Relaxed structures: amorphous Zr50La27Hf23 oxynitride with 10% N

A learned potential made each cell by melting and quenching, and DFT then relaxed it at 0 K.

A cell of the glass, with its volume free (Hf8La10N6O58Zr18), relaxed in r2SCAN+rVV10:
100
Lattice="11.164 0 0 0 11.164 0 0 0 11.164" pbc="T T T"
La 6.931 5.188 0.014
Zr 5.038 9.04 0.186
Zr 5.132 1.351 0.422
O 7.151 1.787 0.664
O 3.104 1.888 0.736
O 8.929 4.07 0.707
Zr 7.99 10.873 0.703
O 9.871 10.046 0.84
O 4.904 4.138 0.931
O 0.448 7.662 0.871
O 5.643 7.127 1.215
La 10.774 5.361 1.425
O 6.024 10.668 1.36
O 2.842 6.45 1.532
O 1.365 10.291 1.465
O 8.812 6.996 1.59
Hf 11.092 0.508 1.711
Hf 2.254 8.406 1.683
O 4.031 9.354 1.944
Zr 10.027 8.538 2.217
O 9.119 0.907 2.259
Zr 4.449 5.548 2.286
O 4.997 1.484 2.563
La 7.82 2.911 2.669
Zr 7.132 7.447 2.709
Zr 3.029 2.058 2.808
O 6.595 5.24 2.763
N 0.927 1.863 2.907
N 8.273 9.291 3.056
O 3.132 4.075 3.156
Zr 5.085 10.544 3.292
O 10.017 4.157 3.402
O 3.125 0.072 3.648
O 10.72 6.995 3.556
O 10.83 10.258 3.597
O 2.121 8.583 3.684
O 5.702 8.655 3.822
O 6.939 0.522 4.112
Zr 8.844 10.964 4.149
N 4.486 6.111 4.373
Hf 1.504 10.492 4.496
Hf 0.107 2.671 4.588
O 6.468 3.248 4.589
N 7.785 6.692 4.565
Zr 9.667 5.837 4.764
O 9.458 1.81 4.996
O 3.784 2.34 5.053
Zr 6.386 5.212 5.098
Zr 3.198 7.661 5.145
Zr 3.372 4.499 5.212
Zr 5.674 1.563 5.509
O 5.029 10.735 5.497
O 1.047 0.975 5.623
O 1.637 3.485 5.751
O 2.163 6.141 5.848
La 6.895 8.675 5.814
O 10.438 4.121 5.861
O 1.942 9.332 6.07
O 8.83 10.258 6.062
O 7.906 4.56 6.424
O 9.839 6.657 6.634
Hf 9.03 2.883 6.746
N 4.882 4.63 6.747
O 4.422 8.037 6.706
Zr 2.571 1.881 6.925
O 7.193 1.815 7.037
O 4.634 1.606 7.34
La 11.016 8.727 7.404
N 6.871 6.907 7.548
La 0.843 4.968 7.644
La 4.255 10.176 7.823
O 9.736 1.412 7.922
O 6.602 9.969 7.943
Hf 8.596 5.724 8.042
Zr 8.326 11.112 7.985
O 2.351 0.292 8.085
Hf 4.812 6.457 8.081
Zr 5.765 3.298 8.282
O 9.91 4.074 8.324
O 2.245 3.184 8.403
O 9.043 9.274 8.555
O 11.145 6.831 8.762
O 2.83 6.313 8.895
O 7.541 3.916 9.066
Hf 7.334 8.313 9.164
O 1.07 9.134 9.232
O 5.175 5.011 9.443
O 5.246 8.057 9.46
O 8.278 6.627 9.814
O 4.986 2.432 9.877
O 8.266 0.401 9.966
Zr 1.411 7.246 10.09
La 9.434 2.536 10.152
La 1.929 10.998 10.342
O 4.465 10.855 10.399
La 3.107 4.075 10.483
O 1.004 5.161 10.716
O 2.96 8.585 10.916
O 7.171 9.117 11.008
O 0.094 1.315 11.089

A cell of the glass, with its volume free (Hf9La9N7O57Zr18), relaxed in r2SCAN+rVV10:
100
Lattice="11.1227 0 0 0 11.1227 0 0 0 11.1227" pbc="T T T"
O 6.014 1.288 0.021
La 2.557 5.006 0.038
O 4.445 6.314 0.362
O 0.326 0.929 0.943
Hf 9.87 2.36 0.853
La 0.299 7.938 0.902
N 4.741 9.58 0.893
O 0.465 3.623 1.033
O 7.551 8.425 1.105
O 7.717 3.082 1.2
Zr 8.327 5.097 1.198
Zr 5.537 7.779 1.235
La 7.395 10.87 1.151
Zr 5.754 2.792 1.369
O 3.947 1.614 1.506
Zr 1.947 2.112 1.451
O 1.694 6.223 1.963
N 9.836 6.277 2.01
O 1.439 9.628 2.054
O 9.255 0.876 2.255
O 6.933 6.196 2.25
O 9.886 9.204 2.359
O 9.586 3.633 2.612
Hf 0.228 4.827 2.677
Zr 11.063 10.866 2.786
O 2.116 3.577 2.89
La 3.521 10.441 2.855
Zr 8.57 7.774 3.039
O 5.476 3.993 3.098
O 4.61 7.37 3.079
O 1.74 0.899 3.183
N 6.642 1.29 3.401
O 7.239 9.297 3.586
Hf 2.582 6.891 3.722
Zr 8.728 2.082 3.924
Zr 5.779 5.853 4.059
O 10.744 1.516 4.381
O 0.683 6.587 4.404
O 0.208 3.985 4.503
Zr 5.394 2.479 4.594
O 7.735 6.418 4.56
O 3.603 1.727 4.737
Zr 1.604 2.505 4.662
O 11.089 10.076 4.675
O 3.692 5.72 4.817
N 2.494 8.587 4.843
Hf 6.79 10.757 4.847
O 4.783 10.207 4.941
O 8.62 0.49 5.322
O 8.075 3.446 5.283
O 9.53 7.935 5.28
O 5.508 4.243 5.708
Zr 0.513 8.41 5.681
La 10.148 5.33 5.78
O 5.757 7.081 5.915
Zr 4.254 8.479 6.012
Zr 10.668 0.322 6.16
O 5.954 1.314 6.222
O 2.422 3.768 6.246
Zr 7.747 7.7 6.353
O 1.278 1.444 6.501
O 6.987 9.598 6.543
La 3.644 0.524 6.902
Hf 3.842 5.091 6.865
Hf 7.101 4.023 6.995
O 3.246 6.974 7.102
O 8.196 5.621 7.154
O 0.48 9.874 7.219
O 0.256 7.007 7.307
O 3.882 9.425 7.672
N 10.721 4.002 7.809
O 9.695 0.661 7.91
Hf 1.614 3.242 8.1
O 5.556 4.946 8.116
La 7.27 0.315 8.23
O 8.384 7.867 8.242
O 3.538 2.299 8.337
O 7.773 2.712 8.29
Zr 1.833 6.98 8.583
N 2.614 5.026 8.677
Hf 9.747 2.54 8.918
O 5.014 0.128 8.971
La 9.804 5.873 9.141
O 0.554 1.869 9.211
La 0.259 10.781 9.646
O 5.73 7.855 9.949
O 2.402 8.439 9.885
Zr 4.131 9.538 9.931
Zr 5.756 5.693 9.99
O 7.377 10.128 10.065
Zr 4.129 1.583 10.189
O 0.701 6.313 10.211
Hf 7.942 8.273 10.15
O 2.791 0.013 10.266
O 9.94 8.689 10.375
O 9.27 1.15 10.49
O 9.537 3.864 10.541
N 7.681 6.011 10.55
O 2.518 2.785 10.734
O 5.079 3.866 10.921

A cell of the glass, with its volume free (Hf8La10N6O58Zr18), relaxed in r2SCAN+rVV10:
100
Lattice="11.0318 0 0 0 11.0318 0 0 0 11.0318" pbc="T T T"
La 9.503 10.891 0.095
O 7.525 1.385 0.263
O 0.448 7.807 0.347
O 10.263 2.176 0.592
O 10.013 5.127 0.642
O 8.006 6.737 0.669
O 3.719 0.19 0.76
La 3.316 2.686 1.328
Zr 7.131 8.542 1.406
N 7.091 4.051 1.639
O 0.482 10.998 1.615
O 5.452 7.327 1.735
O 2.799 8.588 1.707
O 4.173 4.965 1.778
N 8.961 9.334 1.77
O 1.055 3.617 1.941
Hf 7.218 2.058 2.077
Zr 8.588 5.33 2.207
O 6.445 10.503 2.235
Zr 0.102 1.768 2.41
O 5.287 2.111 2.44
Zr 3.634 6.98 2.542
La 0.327 8.657 2.467
O 8.939 1.168 2.895
La 3.991 10.627 3.055
O 2.377 1.504 3.22
O 9.798 3.892 3.245
O 10.119 6.613 3.179
Zr 5.648 4.268 3.315
Hf 8.154 10.326 3.482
O 1.81 6.82 3.731
Zr 0.458 5.1 3.756
O 7.138 5.771 3.751
O 7.282 8.478 3.937
O 4.232 8.34 4.069
O 4.549 5.801 4.212
O 6.956 2.879 4.327
O 1.86 9.69 4.276
O 9.898 9.674 4.348
O 0.136 1.525 4.485
O 4.332 3.316 4.613
O 2.023 4.275 4.759
Hf 5.909 7.237 4.807
O 7.335 0.159 5.138
Zr 2.358 2.3 5.102
La 9.111 2.694 5.232
La 9.321 7.445 5.32
Hf 0.36 10.644 5.298
O 4.292 0.799 5.449
O 10.517 5.311 5.534
Zr 2.502 8.048 5.533
Zr 5.66 2.285 5.976
Zr 3.71 5.002 6.126
O 7.279 6.934 6.267
O 0.5 8.739 6.272
O 1.808 0.643 6.405
N 4.394 7.039 6.448
O 5.749 4.337 6.59
O 0.663 3.037 6.676
O 3.458 2.93 6.817
O 1.891 6.229 6.752
O 3.358 9.378 6.758
N 10.184 0.231 6.969
O 7.553 1.928 6.966
Zr 7.99 10.885 7.029
O 8.744 4.267 7.225
O 8.911 8.947 7.231
Hf 3.611 0.259 7.369
Zr 10.735 4.569 7.579
Zr 7.131 5.446 7.678
O 6.389 9.446 7.65
O 5.157 1.465 8.03
Zr 0.518 1.461 8.081
Zr 4.706 8.291 8.105
Hf 10.742 9.384 8.129
O 3.59 4.99 8.406
Hf 2.128 6.454 8.746
O 8.801 6.576 8.698
O 1.25 8.277 8.749
O 2.504 1.31 8.776
Zr 3.676 3.029 8.948
O 6.217 6.999 8.879
Hf 7.732 8.401 8.873
O 8.033 0.106 9.031
N 10.475 2.951 9.014
O 4.046 10.095 9.05
La 8.11 2.554 9.245
O 6.815 4.398 9.352
N 0.412 5.518 9.371
O 0.358 10.816 9.422
O 3.616 7.465 9.711
O 9.564 8.791 9.753
La 5.594 0.309 10.385
O 2.212 3.44 10.366
O 4.881 2.768 10.494
Zr 10.068 6.786 10.451
O 6.81 9.179 10.567
La 2.288 9.594 10.645
Zr 0.265 3.772 10.829
La 5.73 5.542 10.978

A cell of the glass, with its volume free (Hf8La10N6O58Zr18), relaxed in r2SCAN+rVV10:
100
Lattice="11.0906 0 0 0 11.0906 0 0 0 11.0906" pbc="T T T"
O 10.409 4.187 0.018
La 5.972 8.56 0.059
Hf 1.812 11.024 0.141
Zr 5.414 1.638 0.22
Hf 10.268 2.022 0.186
O 1.244 2.289 0.287
La 8.043 5.08 0.451
O 2.406 9.117 0.469
O 10.905 0.263 0.902
Hf 1.086 4.341 1.145
O 6.302 10.719 1.062
O 8.547 1.788 1.302
O 5.399 5.494 1.392
O 7.404 7.477 1.714
La 8.549 10.567 1.72
N 10.202 8.527 1.76
O 2.485 0.332 1.966
O 5.343 1.824 2.155
O 2.441 3.482 2.305
La 1.602 7.912 2.33
O 4.743 8.523 2.391
N 10.756 3.054 2.464
O 0.818 5.741 2.578
O 8.05 4.545 2.756
Hf 1.424 1.76 2.985
Zr 5.546 6.83 2.96
La 4.631 10.866 3.058
Zr 8.753 2.627 3.214
Zr 8.948 7.69 3.231
La 4.533 3.615 3.259
O 3.579 6.18 3.389
O 0.566 0.145 3.918
O 3.231 1.66 4.127
Hf 11.043 4.597 4.061
O 7.156 7.222 4.283
O 6.97 2.937 4.391
N 9.675 6.237 4.39
O 9.23 9.259 4.525
O 6.365 10.98 4.54
O 8.876 1.072 4.638
O 5.731 5.282 4.623
Hf 7.826 5.111 4.749
O 1.004 2.904 4.765
O 9.422 3.718 4.931
O 1.958 7.881 4.884
Hf 2.777 6.011 5.217
Zr 10.42 10.824 5.335
O 3.536 4.006 5.498
O 0.971 5.377 5.616
Hf 7.022 1.386 5.735
Zr 2.438 2.124 5.977
La 7.026 8.924 6.027
O 4.631 8.743 6.104
O 3.127 0.177 6.249
Zr 2.607 9.355 6.269
La 10.752 7.349 6.415
Zr 5.244 4.69 6.602
N 0.542 9.652 6.623
O 0.382 1.264 6.746
O 7.486 4.601 6.743
O 5.69 2.566 6.824
O 3.755 6.182 6.916
La 10.005 3.167 7.209
O 6.28 6.71 7.174
O 6.63 10.965 7.179
O 8.66 7.818 7.404
O 9.327 10.58 7.372
O 8.117 1.856 7.504
O 9.985 5.508 7.71
O 3.195 2.391 7.86
Zr 4.727 7.737 8.07
La 4.452 0.163 8.257
Zr 7.985 6.161 8.29
N 3.038 9.114 8.268
Zr 0.169 10.892 8.259
O 1.056 6.915 8.426
O 5.335 4.477 8.624
Zr 6.856 3.045 8.697
O 0.65 3.635 8.682
Zr 8.009 10.989 8.789
O 5.999 9.173 8.873
O 8.425 4.132 9.184
O 1.601 0.793 9.333
O 9.722 1.084 9.534
Zr 0.074 5.489 9.45
O 6.488 1.138 9.551
Zr 2.299 2.815 9.596
Zr 2.181 7.951 9.812
O 0.426 9.536 9.868
O 6.683 6.298 10.042
O 9.362 6.631 10.035
N 4.036 7.037 9.972
O 2.051 4.799 10.494
Zr 4.806 5.139 10.522
O 8.498 9.686 10.509
O 3.847 0.49 10.612
O 4.016 3.167 10.72
O 6.471 3.441 10.809
Zr 10.132 8.345 10.849
O 0.699 6.972 11.076

A cell of the glass, with its volume free (Hf9La9N7O57Zr18), relaxed in r2SCAN+rVV10:
100
Lattice="11.2218 0 0 0 11.2218 0 0 0 11.2218" pbc="T T T"
O 10.236 1.33 0.071
Zr 10.735 3.202 0.083
O 3.103 5.361 0.306
O 6.012 4.957 0.642
O 7.886 0.07 0.788
O 6.605 8.822 0.972
Zr 7.918 4.408 1.143
O 8.72 6.229 1.086
O 3.652 7.915 1.059
O 1.069 8.4 1.062
O 1.275 3.017 1.236
O 9.376 8.78 1.271
Zr 10.663 7.079 1.472
N 4.599 1.515 1.643
Zr 5.982 10.783 1.729
N 1.408 10.882 1.862
N 9.877 3.745 1.986
Hf 2.35 1.445 2.067
O 0.824 5.802 2.178
La 9.906 11.05 2.19
Zr 2.576 9.216 2.466
O 7.17 3.101 2.622
La 3.634 6 2.733
La 7.517 7.564 2.802
O 4.553 9.839 2.83
Hf 0.592 3.995 2.965
Hf 5.353 2.349 3.334
O 0.911 1.883 3.541
O 9.912 7.344 3.493
O 4.778 4.236 3.748
O 9.094 1.186 3.752
Zr 8.907 3.161 3.823
O 5.615 6.844 3.769
O 2.183 7.764 3.784
O 8.298 9.715 3.763
O 6.177 0.578 3.862
O 2.187 4.501 4.073
O 8.191 5.158 4.143
O 3.48 1.789 4.172
O 2.38 10.273 4.327
O 10.644 4.072 4.638
Zr 9.638 8.873 4.984
N 11.139 10.27 5.088
Zr 1.146 0.688 5.21
La 4.466 10.535 5.229
Zr 9.84 5.849 5.284
Zr 3.487 3.759 5.392
Hf 1.505 8.706 5.507
La 7.811 0.471 5.641
La 6.29 5.472 5.559
O 8.298 7.319 5.814
O 11.155 7.376 5.808
O 8.565 2.722 5.896
O 5.47 3.183 5.911
O 3.847 5.607 6.262
N 3.267 8.649 6.546
O 2.509 0.159 6.639
O 0.226 1.825 6.737
O 8.841 9.747 6.661
O 6.304 9.778 6.914
O 3.23 2.934 7.194
N 9.813 5.161 7.182
O 6.179 1.011 7.258
O 5.971 7.026 7.303
Zr 9.95 3.129 7.352
Zr 7.526 8.269 7.548
O 0.838 9.063 7.607
Hf 3.97 7.074 7.659
Zr 5.166 2.659 7.942
Zr 2.651 9.981 8.192
La 10.339 10.641 8.197
La 11.053 6.793 8.4
O 9.132 1.679 8.536
O 5.744 4.437 8.613
Zr 5.909 10.776 8.732
O 4.045 0.615 8.78
La 1.844 2.173 8.787
O 2.19 6.647 8.781
O 4.479 9.197 8.779
O 9.176 8.233 8.951
O 1.18 0.001 9.13
O 11.192 3.487 9.308
O 7.981 10.785 9.38
O 6.747 8.609 9.57
O 6.278 1.696 9.85
O 4.476 6.806 9.797
O 3.898 3.1 9.869
O 2.401 9.079 10.19
Hf 8.24 1.386 10.334
Hf 4.76 4.892 10.368
O 10.41 10.03 10.529
Zr 8.425 9.198 10.722
Hf 4.375 1.312 10.83
O 8.585 3.395 10.791
O 0.192 6.47 10.774
Hf 2.178 7.011 10.837
Zr 5.01 8.59 10.785
Zr 1.105 10.383 11.049
N 5.158 10.648 11.033
O 2.406 1.026 11.153

A cell of the glass, with its volume free (Hf8La10N6O58Zr18), relaxed in r2SCAN+rVV10:
100
Lattice="11.2477 0 0 0 11.2477 0 0 0 11.2477" pbc="T T T"
O 0.818 2.065 0.053
La 5.671 8.804 0.125
Zr 2.916 2.034 0.356
Zr 9.503 9.135 0.374
O 0.257 8.609 0.487
O 2.006 11.158 0.738
N 7.69 5.014 0.83
O 9.756 11.14 0.989
O 7.694 8.473 1.13
La 5.491 4.532 1.227
O 4.516 6.806 1.153
Zr 8.882 3.53 1.557
O 2.579 3.68 1.588
Zr 0.259 0.683 1.682
Hf 0.871 4.761 1.681
Hf 6.082 0.655 1.76
N 4.228 1.499 1.832
Hf 8.534 6.652 1.826
O 10.127 5.251 1.949
O 7.096 2.546 2.14
O 10.756 2.526 2.242
O 1.714 6.481 2.179
N 5.107 10.089 2.171
Zr 3.228 10.797 2.446
O 9.804 8.167 2.495
Zr 0.625 8.288 2.585
O 2.602 8.848 2.834
Zr 3.753 7.034 3.032
O 0.22 10.281 2.986
O 7.044 6.361 3.091
O 4.423 5.066 3.225
O 1.742 1.118 3.347
N 7.028 0.216 3.621
O 0.946 4.261 3.709
O 8.903 3.659 3.819
La 3.41 3.188 3.929
La 9.119 10.068 3.895
Zr 7.505 2.123 4.222
Hf 10.688 2.915 4.244
O 4.983 8.077 4.307
Hf 5.685 10.059 4.359
O 9.42 1.169 4.525
O 3.77 11.083 4.452
O 0.258 7.61 4.661
O 2.919 6.575 4.874
O 7.339 9.018 4.91
Zr 6.786 6.91 5.004
O 5.712 2.64 5.054
Zr 1.23 5.746 5.349
Zr 2.015 0.281 5.365
O 0.32 1.527 5.62
O 8.646 6.936 5.567
O 2.307 4.04 5.942
O 10.947 4.147 5.968
O 1.722 9.735 6
O 6.655 5.135 6.221
O 10.004 10.173 6.204
O 8.198 2.529 6.275
O 5.413 10.282 6.398
La 3.614 8.137 6.625
Zr 0.095 8.571 6.577
Hf 9.563 0.98 6.722
O 2.647 1.506 6.897
La 9.051 5.218 6.922
O 5.896 7.526 6.863
Hf 1.023 2.863 7.025
Zr 6.342 3.149 6.957
O 1.2 6.816 7.066
La 7.962 8.893 7.635
O 8.107 0.192 7.79
O 4.697 4.147 7.784
O 10.006 7.669 7.757
O 5.471 1.671 8.098
N 10.593 2.031 8.214
Hf 5.805 5.926 8.159
Zr 5.129 10.899 8.217
O 3.418 9.928 8.269
O 3.922 6.714 8.432
O 7.346 4.076 8.55
O 7.688 6.647 8.645
Zr 3.687 2.646 8.666
O 0.862 9.194 8.725
O 1.775 3.429 8.797
O 10.096 5.021 9.086
O 6.171 9.558 9.175
La 11.206 7.104 9.642
O 3.36 0.841 9.787
O 9.141 9.704 9.812
Zr 11.049 3.315 9.894
Zr 2.221 10.064 9.884
La 8.518 0.779 10.01
Zr 8.199 5.216 10.092
O 5.729 5.729 10.22
O 4.013 3.414 10.525
La 3.304 6.115 10.452
O 3.186 8.603 10.684
N 9.259 3.043 10.868
O 0.929 5.092 10.903
O 9.294 6.946 11.024
O 6.683 0.138 11.227
